Relaxed surfaces of MnSc2Se2S2 (Imma)

Miller indices refer to the conventional cell with roughly a = 7.7 Å, b = 7.7 Å, c = 10.9 Å. A slab's termination, or an adsorbate's site, needn't be the most stable one. Unless it was free, the lattice is the bulk crystal's, which may come from another functional.

A (110) slab (8 Mn, 16 S, 16 Sc and 16 Se atoms), relaxed in r2SCAN:
56
Lattice="10.8135 0 0 0 10.8702 0 0 0 25.7702" pbc="T T F"
Se 7.998 0.01 8.505
Se 2.723 5.307 8.501
Se 8.314 5.643 8.673
Se 2.736 0.038 8.82
S 0.102 2.947 8.783
S 5.629 8.269 8.784
S 5.146 2.446 8.971
Sc 2.555 2.706 9.021
S 10.693 8.02 9
Sc 8.14 8.326 9.012
Sc 0.171 5.465 9.075
Sc 5.396 10.726 9.089
Mn 6.675 4.07 9.431
Mn 9.619 1.304 9.923
Mn 4.217 6.733 9.929
Se 8.032 2.797 11.431
S 5.579 5.248 11.405
Sc 0.043 8.208 11.428
Sc 2.608 10.794 11.42
Se 2.717 8.124 11.547
S 5.199 0.071 11.574
Se 2.663 2.609 11.626
Sc 8.184 5.514 11.593
S 10.73 5.622 11.557
Se 8.187 8.162 11.616
S 0.051 10.783 11.582
Sc 5.302 2.612 11.655
Mn 1.111 4.085 12.885
Mn 6.518 9.494 12.885
Se 8.07 0.1 14.143
Sc 10.709 0.097 14.115
S 10.605 2.638 14.195
S 5.457 2.795 14.188
Se 2.78 5.417 14.154
Se 8.124 5.455 14.222
S 5.323 7.957 14.212
Sc 2.778 8.065 14.177
Sc 8.015 2.785 14.35
Sc 5.449 5.371 14.341
Se 2.625 10.782 14.338
S 0.173 8.331 14.364
Mn 4.213 1.405 15.847
Mn 9.624 6.846 15.841
Mn 1.268 9.509 16.338
Sc 7.962 0.003 16.749
Sc 10.803 2.853 16.68
Sc 5.578 8.113 16.694
S 10.553 0.263 16.798
Sc 2.733 5.253 16.758
S 5.286 5.558 16.769
Se 8.143 2.67 16.95
S 0.222 5.31 16.986
S 5.509 10.632 16.987
Se 2.907 7.936 17.096
Se 2.591 2.699 17.265
Se 8.13 8.272 17.269

A (110) slab (8 Mn, 16 S, 16 Sc and 16 Se atoms), relaxed in r2SCAN with the first 28 atoms held:
56
Lattice="10.8135 0 0 0 10.8702 0 0 0 24.5274" pbc="T T F"
Mn 4.299 1.357 10.168
Mn 9.706 6.792 10.168
S 10.698 0.114 11.41
S 5.291 5.549 11.41
Sc 0 2.715 11.526
Se 8.117 2.686 11.497
Sc 2.703 5.433 11.526
Se 2.711 8.121 11.497
Sc 5.407 8.15 11.526
Sc 8.11 10.868 11.526
Se 2.696 2.744 11.555
S 0.115 5.317 11.642
Se 8.103 8.179 11.555
S 5.522 10.752 11.642
Mn 6.515 4.073 12.885
Mn 1.108 9.509 12.885
S 0.115 2.83 14.128
S 5.522 8.265 14.128
Sc 2.703 2.714 14.244
Sc 0 5.432 14.244
Se 2.696 5.403 14.215
Sc 8.11 8.149 14.244
Se 8.103 10.838 14.215
Sc 5.407 10.867 14.244
Se 2.711 0.026 14.273
Se 8.117 5.461 14.273
S 5.291 2.598 14.36
S 10.698 8.033 14.36
Se 8.437 5.335 8.499
Se 3.03 10.77 8.499
Se 8.127 0.04 8.673
S 5.606 2.863 8.701
Se 2.72 5.475 8.673
S 0.199 8.298 8.701
S 10.715 2.458 8.84
S 5.308 7.893 8.84
Sc 8.1 2.717 8.963
Mn 0.262 4.781 8.995
Sc 5.486 5.322 9.025
Sc 2.693 8.152 8.963
Mn 5.669 10.216 8.995
Sc 0.08 10.757 9.025
Mn 9.667 1.425 15.909
Mn 4.261 6.86 15.909
S 5.272 0.125 16.697
S 10.679 5.56 16.697
Sc 5.433 2.7 16.823
Sc 0.026 8.135 16.823
Se 2.753 2.642 16.898
Sc 8.113 5.396 16.861
Se 8.16 8.077 16.898
Sc 2.706 10.831 16.861
S 5.591 5.236 17.003
S 0.184 10.671 17.003
Se 8.07 2.769 17.276
Se 2.663 8.204 17.276

A (001) slab (8 Mn, 16 S, 16 Sc and 16 Se atoms), relaxed in r2SCAN with the first 26 atoms held:
56
Lattice="7.6852 0 0 0 15.3751 0 0 0 25.7135" pbc="T T F"
Se 3.884 0 11.268
Se 7.644 0 11.268
Sc 5.764 1.922 11.261
Se 3.884 3.844 11.254
Se 7.644 3.844 11.254
Sc 5.764 5.766 11.261
Se 3.884 7.688 11.268
Se 7.644 7.688 11.268
Sc 5.764 9.609 11.261
Se 3.884 11.531 11.254
Se 7.644 11.531 11.254
Sc 5.764 13.453 11.261
Mn 1.921 3.844 12.857
Mn 1.921 11.531 12.857
S 5.764 1.758 13.849
S 5.764 5.93 13.849
S 5.764 9.445 13.849
S 5.764 13.617 13.849
Sc 0 0 13.965
Sc 3.843 0 13.965
Sc 0 7.688 13.965
Sc 3.843 7.688 13.965
S 1.921 1.758 14.08
S 1.921 5.93 14.08
S 1.921 9.445 14.08
S 1.921 13.617 14.08
S 1.834 2.059 8.336
S 1.793 13.348 8.337
S 1.923 5.538 8.366
S 1.909 9.849 8.365
S 5.815 2.04 8.633
S 5.784 13.335 8.63
Sc 0.038 3.889 8.692
Sc 3.734 3.852 8.691
S 5.719 5.428 8.7
S 5.701 9.956 8.68
Sc 0.017 11.491 8.693
Sc 3.725 11.532 8.696
Mn 7.003 15.359 8.705
Mn 2.113 0.011 9.507
Mn 1.929 7.695 9.507
Mn 5.782 3.65 15.208
Mn 5.766 11.54 15.292
Sc 1.921 1.897 16.515
Sc 1.924 5.747 16.509
Sc 1.916 9.813 16.514
Sc 1.921 13.515 16.533
Se 0.069 0.075 16.631
Mn 5.751 6.149 16.594
Se 3.764 0.075 16.651
Se 0.076 7.704 16.726
Se 3.756 7.716 16.729
Se 0.088 11.593 16.848
Se 3.749 11.589 16.836
Se 0.005 3.969 16.864
Se 3.862 3.981 16.854

A (211) slab (16 Mn, 32 S, 32 Sc and 32 Se atoms), relaxed in r2SCAN with the first 38 atoms held:
112
Lattice="13.2663 0 0 4.3622 14.6992 0 0 0 27.9196" pbc="T T F"
Mn 0.165 0.096 12.048
Mn 2.346 7.446 12.048
S 12.014 4.347 12.209
S 14.195 11.696 12.209
Se 4.367 0.675 12.404
Se 10.988 0.668 12.399
Se 6.548 8.025 12.404
Se 13.169 8.018 12.399
S 5.381 4.175 12.489
S 7.562 11.525 12.489
Sc 6.588 1.978 13.203
Sc 8.769 9.328 13.203
S 9.976 7.131 13.917
S 12.158 14.48 13.917
Se 2.188 3.288 14.007
Se 8.81 3.281 14.002
Se 4.369 10.638 14.007
Se 10.991 10.63 14.002
S 3.343 6.959 14.197
S 5.524 14.309 14.197
Mn 13.011 3.86 14.358
Mn 15.192 11.21 14.358
Sc 3.272 0.973 14.841
Sc 9.905 0.973 14.841
Sc 4.362 4.648 14.841
Sc 5.453 8.323 14.841
Sc 12.086 8.323 14.841
Sc 6.543 11.997 14.841
Mn 8.979 5.436 15.325
Mn 11.16 12.785 15.325
S 5.381 2.337 15.485
S 7.562 9.686 15.485
Se 6.536 6.008 15.676
Se 13.181 6.015 15.68
Se 8.717 13.357 15.676
Se 15.362 13.364 15.68
S 12.014 2.165 15.765
S 14.195 9.515 15.765
Se 8.963 7.102 7.103
Se 11.144 14.451 7.103
Se 2.426 7.261 7.157
Se 4.607 14.611 7.157
S 1.26 3.623 7.738
S 3.441 10.972 7.738
Sc 3.236 5.071 8.437
Sc 10.01 5.323 8.428
Sc 5.418 12.42 8.437
Sc 12.191 12.673 8.428
Sc 2.076 1.334 8.488
Sc 4.257 8.683 8.488
Mn 11.611 0.466 8.571
Mn 13.792 7.815 8.571
S 5.327 6.411 8.942
S 7.508 13.76 8.942
Se 10.89 2.834 8.959
Se 13.071 10.183 8.959
Se 4.379 2.65 9.056
Se 6.56 10 9.056
Mn 6.24 0.899 9.179
Mn 8.421 8.248 9.179
S 12.115 6.273 9.267
S 14.296 13.623 9.267
Sc 13.228 3.991 9.848
Sc 15.409 11.341 9.848
S 1.084 1.829 10.715
Se 8.777 5.388 10.699
S 3.266 9.178 10.715
Se 10.958 12.738 10.699
Se 2.135 5.302 10.772
Se 4.316 12.651 10.772
S 7.798 1.606 10.917
S 9.979 8.955 10.917
Mn 6.24 5.884 11.039
Mn 8.421 13.234 11.039
Sc 3.317 2.977 11.596
Sc 9.893 3.002 11.568
Sc 5.498 10.327 11.596
Sc 12.074 10.351 11.568
Sc 11.008 6.679 11.668
Sc 13.189 14.029 11.668
Sc 13.196 0.051 16.584
Sc 15.377 7.401 16.584
S 3.343 5.178 17.148
S 5.524 12.527 17.148
Se 2.238 1.246 17.347
Se 8.769 1.19 17.276
Se 10.95 8.539 17.276
Se 4.419 8.596 17.347
S 10.055 4.903 17.357
S 12.236 12.252 17.357
Mn 6.285 1.702 17.769
Mn 1.66 3.649 17.796
Mn 8.466 9.052 17.769
Mn 3.842 10.999 17.796
Sc 5.56 6.23 18.08
Sc 12.216 6.262 18.06
Sc 7.741 13.579 18.08
Sc 14.397 13.612 18.06
Sc 10.952 2.613 18.365
Sc 13.133 9.963 18.365
S 11.978 0.294 18.742
S 14.159 7.644 18.742
Se 6.087 3.875 19.06
S 7.579 7.219 19.092
Se 8.268 11.224 19.06
S 9.76 14.569 19.092
Se 13.05 4.077 19.238
Se 15.231 11.426 19.238
Sc 8.461 4.839 19.283
Sc 10.642 12.189 19.283
S 9.755 3.22 20.378
S 11.936 10.57 20.378

A (001) slab (8 Mn, 16 S, 16 Sc and 16 Se atoms), relaxed in r2SCAN:
56
Lattice="7.6876 0 0 0 15.3704 0 0 0 25.728" pbc="T T F"
Se 0 7.779 7.357
Se 0 11.434 7.357
Se 3.844 7.764 7.494
Se 3.844 11.449 7.494
Sc 1.935 9.607 7.729
Sc 5.753 9.607 7.729
Mn 0 6.411 9.367
Mn 0 12.802 9.367
S 2.115 1.921 10.027
S 5.573 1.921 10.027
Sc 3.844 7.596 10.094
Sc 3.844 11.617 10.094
S 2.13 9.607 10.199
S 5.557 9.607 10.199
S 2.102 5.667 10.26
S 5.585 5.667 10.26
S 2.102 13.546 10.26
S 5.585 13.546 10.26
Sc 3.844 0.163 10.381
Sc 3.844 3.68 10.381
Mn 0 1.921 11.231
Mn 0 9.607 11.197
Se 0 7.631 12.744
Se 0 11.582 12.744
Se 3.844 7.633 12.842
Se 3.844 11.58 12.842
Se 0 3.895 12.886
Sc 1.922 5.764 12.864
Sc 5.766 5.764 12.864
Sc 1.922 13.449 12.864
Sc 5.766 13.449 12.864
Se 0 15.318 12.886
Se 3.844 3.897 12.984
Se 3.844 15.316 12.984
Mn 3.844 1.921 14.531
Mn 3.844 9.607 14.497
Sc 0 7.848 15.347
Sc 0 11.365 15.347
S 1.713 1.921 15.529
S 5.974 1.921 15.529
S 1.742 5.861 15.468
S 5.946 5.861 15.468
S 1.742 13.352 15.468
S 5.946 13.352 15.468
Sc 0 3.932 15.634
Sc 0 15.281 15.634
S 1.729 9.607 15.701
S 5.959 9.607 15.701
Mn 3.844 5.117 16.361
Mn 3.844 14.096 16.361
Sc 1.909 1.921 17.999
Sc 5.778 1.921 17.999
Se 0 0.079 18.234
Se 0 3.763 18.234
Se 3.844 0.093 18.371
Se 3.844 3.749 18.371
